Relaxed structures: Im-3m Li(110) on R-3m Ti8C5(01-12)

9 cells of Li(110) on 2 of Ti8C5(01-12), with [1-1-1] along [2-201]; the film is strained by +1.3% and −4.5% in the plane and +0.5% along its normal. The learned potential PET-MAD placed the film on the substrate, for up to three pairs of terminations. DFT then relaxed up to 6 Å on each side of the interface, with the rest of the substrate held and the rest of the film rigid, and the same atoms of each slab alone.

The interface (C30Li45Ti48), relaxed in r2SCAN+rVV10:
123
Lattice="6.0741 6.117 0 -6.0741 6.117 0 0 0 35.84" pbc="T T F"
C 1.436 1.53 6.662
C 1.437 4.582 6.664
C 1.436 7.647 6.662
C 1.437 10.699 6.664
Ti 0.032 3.059 6.827
Ti -3.218 6.114 6.806
Ti 2.856 6.114 6.806
Ti 0.032 9.177 6.827
Ti 2.874 3.056 6.871
Ti -6.067 6.116 6.871
Ti 0.007 6.116 6.871
Ti 2.874 9.173 6.871
C 2.949 3.057 8.889
Ti -4.592 4.628 8.898
Ti -1.631 4.632 8.93
Ti 1.482 4.628 8.898
Ti 4.444 4.632 8.93
C -3.113 6.116 8.877
C -0.055 6.115 8.887
C 2.961 6.116 8.877
C 6.019 6.115 8.887
Ti -4.592 7.605 8.898
Ti -1.631 7.601 8.93
Ti 1.482 7.605 8.898
Ti 4.443 7.601 8.93
C 2.949 9.174 8.889
Ti -3.008 3.058 11.029
C -1.575 4.586 11.027
C 4.499 4.586 11.027
Ti -3.026 6.116 10.976
Ti -0.145 6.116 11.021
Ti 3.049 6.116 10.976
Ti 5.929 6.116 11.021
C -1.576 7.645 11.028
C 4.498 7.645 11.028
Ti -3.008 9.175 11.029
Ti -0.13 3.057 11.067
Ti -0.13 9.174 11.067
Ti -1.514 1.571 13.122
Ti -1.513 4.544 13.123
Ti -1.513 7.688 13.121
Ti -1.513 10.661 13.12
Ti 1.446 1.57 13.224
C -0.033 3.057 13.168
C 3.006 3.056 13.182
Ti 1.447 4.542 13.221
C -0.032 6.116 13.178
C 6.041 6.116 13.182
Ti 1.445 7.69 13.222
C -0.034 9.175 13.17
C 3.005 9.176 13.181
Ti 1.444 10.661 13.224
C 1.51 1.527 15.321
Ti 0.067 3.056 15.272
Ti 2.953 3.056 15.32
C 1.512 4.586 15.316
Ti -6.001 6.114 15.318
Ti 0.075 6.117 15.311
Ti 2.964 6.113 15.35
C 1.511 7.644 15.315
Ti 0.062 9.175 15.281
Ti 2.95 9.175 15.315
C 1.507 10.704 15.321
Ti -3.113 6.117 15.356
Ti -4.502 4.638 17.389
Ti -1.569 4.642 17.361
Ti 1.564 4.631 17.383
Ti 4.501 4.641 17.448
Ti -4.51 7.596 17.392
Ti -1.57 7.587 17.418
Ti 1.568 7.595 17.379
Ti 4.505 7.588 17.385
C -2.998 3.057 17.537
C -3.033 6.116 17.508
C -0.023 6.114 17.532
C 3.039 6.114 17.494
C 6.049 6.116 17.546
C -3.006 9.172 17.54
Li -0.003 0.094 19.624
Li -0.086 3.175 19.613
Li -2.981 5.994 19.619
Li 2.971 6.101 19.574
Li 0.032 6.166 19.576
Li -3.089 9.1 19.603
Li 3.052 9.099 19.575
Li 0.096 9.216 19.591
Li -1.641 10.549 21.667
Li -1.221 8.066 21.795
Li 1.831 4.559 21.96
Li 4.16 6.943 21.98
Li 1.459 7.62 21.957
Li 0.954 10.889 21.994
Li 0.192 2.329 22.135
Li -2.633 3.628 22.149
Li -0.821 5.424 22.094
Li -3.592 7.039 22.091
Li 0.281 0.542 24.466
Li 2.306 2.581 24.466
Li -0.394 3.94 24.466
Li 4.331 4.62 24.466
Li -3.093 5.299 24.466
Li 1.631 5.979 24.466
Li -1.069 7.338 24.466
Li 3.656 8.018 24.466
Li 0.956 9.377 24.466
Li -0.056 2.243 26.888
Li -2.756 3.603 26.888
Li 1.968 4.282 26.888
Li -0.731 5.642 26.888
Li 3.993 6.321 26.888
Li -3.431 7.001 26.888
Li 1.294 7.681 26.888
Li -1.406 9.04 26.888
Li 0.619 11.079 26.888
Li 0.276 0.545 29.253
Li 2.301 2.584 29.253
Li -0.399 3.944 29.253
Li 4.326 4.623 29.253
Li -3.098 5.303 29.253
Li 1.626 5.983 29.253
Li -1.074 7.342 29.253
Li 3.651 8.022 29.253
Li 0.951 9.381 29.253

The strained slab of Im-3m Li(110) alone (Li45), relaxed in r2SCAN+rVV10:
45
Lattice="6.0741 6.117 0 -6.0741 6.117 0 0 0 23.04" pbc="T T F"
Li 2.224 2.552 6.742
Li -3.175 5.312 6.707
Li 3.564 7.994 6.724
Li 0.174 0.523 6.783
Li -0.484 3.926 6.787
Li 4.264 4.574 6.775
Li 1.568 5.938 6.772
Li -1.107 7.32 6.83
Li 0.896 9.371 6.786
Li -0.085 2.241 9.141
Li -2.782 3.599 9.101
Li 1.911 4.28 9.131
Li -0.785 5.638 9.149
Li 3.965 6.322 9.122
Li -3.455 7.008 9.12
Li 1.249 7.67 9.138
Li 0.609 11.073 9.145
Li -1.447 9.072 9.151
Li 0.245 0.544 11.546
Li 2.269 2.583 11.546
Li -0.43 3.942 11.546
Li 4.294 4.622 11.546
Li -3.13 5.302 11.546
Li 1.594 5.981 11.546
Li -1.105 7.341 11.546
Li 3.619 8.02 11.546
Li 0.92 9.38 11.546
Li -0.093 2.245 13.968
Li -2.792 3.605 13.968
Li 1.932 4.285 13.968
Li -0.768 5.644 13.968
Li 3.957 6.324 13.968
Li -3.467 7.003 13.968
Li 1.257 7.683 13.968
Li -1.443 9.042 13.968
Li 0.582 11.081 13.968
Li 0.24 0.548 16.333
Li 2.264 2.587 16.333
Li -0.435 3.946 16.333
Li 4.289 4.626 16.333
Li -3.135 5.305 16.333
Li 1.589 5.985 16.333
Li -1.11 7.344 16.333
Li 3.614 8.024 16.333
Li 0.915 9.383 16.333

The interface (C30Li45Ti48), relaxed in r2SCAN+rVV10:
123
Lattice="6.0741 6.117 0 -6.0741 6.117 0 0 0 35.84" pbc="T T F"
C 2.959 3.055 6.539
C -0.126 6.115 6.534
C 5.948 6.115 6.534
C 2.959 9.172 6.539
C -0.115 3.057 6.604
C -0.115 9.174 6.604
Ti -1.568 1.587 6.684
Ti 1.358 1.585 6.692
Ti -1.569 4.529 6.685
Ti 1.357 4.527 6.693
Ti -1.568 7.704 6.684
Ti 1.358 7.702 6.692
Ti -1.569 10.646 6.685
Ti 1.357 10.643 6.693
C 1.42 1.528 8.749
C 1.419 4.585 8.749
C 1.42 7.645 8.749
C 1.419 10.702 8.749
Ti -0.033 3.057 8.753
Ti 2.87 3.057 8.764
Ti -3.209 6.116 8.78
Ti -0.028 6.117 8.769
Ti 2.865 6.116 8.78
Ti 6.046 6.117 8.769
Ti -0.033 9.174 8.753
Ti 2.87 9.174 8.764
Ti -4.596 4.635 10.842
Ti 1.478 4.635 10.842
Ti -4.597 7.601 10.844
Ti 1.477 7.601 10.844
C 2.962 3.058 10.887
C -3.115 6.116 10.895
C -0.081 6.115 10.89
C 2.959 6.116 10.895
C 5.993 6.115 10.89
C 2.962 9.175 10.887
Ti -1.64 4.628 10.951
Ti 4.434 4.628 10.951
Ti -1.641 7.606 10.951
Ti 4.434 7.606 10.951
Ti -3.011 3.059 13.048
C -1.578 4.588 13.042
C 4.495 4.588 13.042
Ti -3.035 6.117 12.994
Ti -0.138 6.117 13.047
Ti 3.039 6.117 12.995
Ti 5.936 6.116 13.046
C -1.578 7.646 13.042
C 4.495 7.646 13.042
Ti -3.012 9.175 13.046
Ti -0.122 3.058 13.091
Ti -0.122 9.175 13.088
Ti -1.509 1.572 15.135
Ti -1.51 4.544 15.134
Ti -1.508 7.69 15.135
Ti -1.51 10.66 15.134
Ti 1.439 1.572 15.244
C -0.036 3.058 15.185
C 2.993 3.058 15.195
Ti 1.44 4.542 15.247
C -0.028 6.117 15.188
C 6.045 6.115 15.185
Ti 1.445 7.69 15.247
C -0.032 9.175 15.181
C 2.996 9.177 15.197
Ti 1.445 10.662 15.244
Ti 2.935 3.05 17.255
Ti 0.045 3.056 17.31
Ti -6.037 6.111 17.251
Ti -3.178 6.122 17.307
Ti 0.036 6.117 17.257
Ti 2.902 6.119 17.312
Ti 0.06 9.184 17.296
Ti 2.947 9.179 17.266
C 1.49 1.518 17.425
C 1.493 4.598 17.43
C 1.499 7.637 17.428
C 1.497 10.716 17.424
Li 1.555 1.603 19.535
Li 1.324 4.632 19.522
Li 1.63 7.585 19.529
Li 1.424 10.655 19.545
Li 4.27 4.37 19.596
Li -1.315 7.92 19.638
Li -1.67 5.452 19.718
Li 4.727 6.813 19.734
Li -1.625 3.068 19.962
Li 2.767 5.456 22.03
Li -4.823 6.188 22.045
Li 0.545 3.464 22.064
Li 0.019 6.753 22.071
Li -2.801 8.228 22.083
Li 2.104 8.815 22.07
Li -0.538 10.116 22.091
Li -2.206 4.854 22.33
Li -1.348 1.38 22.382
Li 0.97 1.722 24.559
Li -1.729 3.082 24.559
Li 2.995 3.761 24.559
Li 0.295 5.121 24.559
Li 5.02 5.8 24.559
Li -2.404 6.48 24.559
Li 2.32 7.16 24.559
Li -0.379 8.519 24.559
Li 1.645 10.558 24.559
Li 0.633 3.424 26.981
Li -2.067 4.783 26.981
Li 2.658 5.463 26.981
Li -4.766 6.143 26.981
Li -0.042 6.822 26.981
Li 4.682 7.502 26.981
Li -2.742 8.181 26.981
Li 1.983 8.861 26.981
Li -0.717 10.22 26.981
Li 0.965 1.726 29.346
Li -1.734 3.085 29.346
Li 2.99 3.765 29.346
Li 0.29 5.124 29.346
Li 5.015 5.804 29.346
Li -2.409 6.484 29.346
Li 2.315 7.163 29.346
Li -0.384 8.523 29.346
Li 1.64 10.562 29.346
